Relaxed structures: P213 RhSi(110) on P42/mnm SnO2(100)

1 cell of RhSi(110) on 2 of SnO2(100), with [001] along [010]; the film is strained by +1.6% and −3.1% in the plane and +0.8% along its normal. The learned potential PET-MAD placed the film on the substrate, for up to three pairs of terminations. DFT then relaxed up to 6 Å on each side of the interface, with the rest of the substrate held and the rest of the film rigid, and the same atoms of each slab alone.

The interface (32 O, 16 Rh, 16 Si and 16 Sn atoms), relaxed in r2SCAN+rVV10:
80
Lattice="0 4.7519 0 -6.4097 0 0 0 0 46.08" pbc="T T F"
O -3.206 1.725 6.793
O -0.001 1.725 6.793
Sn -4.808 2.321 7.827
Sn -1.603 2.321 7.827
O -3.205 3.425 8.686
O 0 3.425 8.686
O -4.809 0.973 9.344
O -1.604 0.973 9.344
Sn -3.206 0.005 10.229
Sn -0.001 0.005 10.229
O -4.809 3.822 11.136
O -1.604 3.822 11.136
O -3.205 1.451 11.688
O 0 1.451 11.688
Sn -4.807 2.376 12.601
Sn -1.602 2.376 12.601
O -3.205 3.3 13.524
O 0 3.3 13.524
O -4.807 0.923 14.053
O -1.602 0.923 14.053
Sn -3.205 0 14.977
Sn 0 0 14.977
O -4.807 3.828 15.9
O -1.602 3.828 15.9
O -3.205 1.452 16.429
O 0 1.452 16.429
Sn -4.807 2.376 17.353
Sn -1.602 2.376 17.353
O -3.205 3.3 18.276
O 0 3.3 18.276
O -4.807 0.923 18.805
O -1.602 0.923 18.805
Sn -3.205 0 19.729
Sn 0 0 19.729
O -4.818 3.822 20.636
O -1.59 3.824 20.646
O -3.197 1.438 21.196
O -0.002 1.431 21.225
Sn -4.82 2.375 22.09
Sn -1.578 2.406 22.116
O -3.225 3.339 22.898
O -6.369 3.346 23.099
O -1.637 0.925 23.557
O -4.728 1 23.657
Sn -3.156 4.655 24.364
Sn -6.388 0.172 24.63
O -1.776 3.336 25.154
O -4.591 3.841 25.525
Si -1.337 3.014 26.715
Rh -0.463 0.784 27.175
Si -4.763 4.07 27.204
Rh -4.253 1.731 27.979
Rh -2.662 4.084 28.301
Rh -0.06 3.174 28.817
Si -2.057 1.619 28.85
Si -5.874 0.778 29.432
Si -4.202 3.149 29.948
Rh -3.576 0.742 30.61
Si -1.594 4.036 30.554
Rh -0.985 1.716 31.171
Rh -5.824 4.071 31.563
Si -5.218 1.655 32.223
Rh -3.237 3.129 32.204
Si -2.63 0.775 32.828
Si -1.004 3.153 33.269
Rh -0.392 0.759 33.892
Si -4.817 4.023 33.875
Rh -4.216 1.691 34.487
Rh -2.63 4.065 34.862
Si -2.009 1.679 35.521
Rh -0.049 3.123 35.508
Si -5.856 0.8 36.154
Si -4.191 3.188 36.563
Rh -3.539 0.785 37.087
Si -1.561 4.025 37.333
Rh -1 1.712 37.892
Rh -5.761 4.158 38.107
Si -5.228 1.732 38.726
Rh -3.273 3.092 38.779
Si -2.688 0.729 39.315

The strained slab of P213 RhSi(110) alone (16 Rh and 16 Si atoms), relaxed in r2SCAN+rVV10:
32
Lattice="0 4.7519 0 -6.4097 0 0 0 0 25.6" pbc="T T F"
Si -0.903 3.164 6.501
Rh -0.361 0.778 7.044
Si -4.793 4.165 7.021
Rh -4.284 1.861 7.719
Rh -2.627 4.145 7.943
Si -2.068 1.704 8.492
Rh -0.085 3.222 8.748
Si -5.839 0.855 9.246
Si -4.177 3.235 9.675
Rh -3.575 0.806 10.321
Si -1.61 4.118 10.319
Rh -0.994 1.755 10.96
Rh -5.81 4.134 11.355
Si -5.214 1.715 11.974
Rh -3.233 3.189 11.956
Si -2.626 0.835 12.579
Si -1 3.213 13.021
Rh -0.389 0.819 13.644
Si -4.814 4.083 13.627
Rh -4.212 1.751 14.239
Rh -2.627 4.125 14.614
Si -2.005 1.74 15.273
Rh -0.045 3.183 15.26
Si -5.852 0.861 15.906
Si -4.187 3.248 16.314
Rh -3.535 0.845 16.839
Si -1.558 4.085 17.085
Rh -0.996 1.773 17.644
Rh -5.757 4.218 17.859
Si -5.224 1.792 18.478
Rh -3.27 3.152 18.531
Si -2.684 0.789 19.066
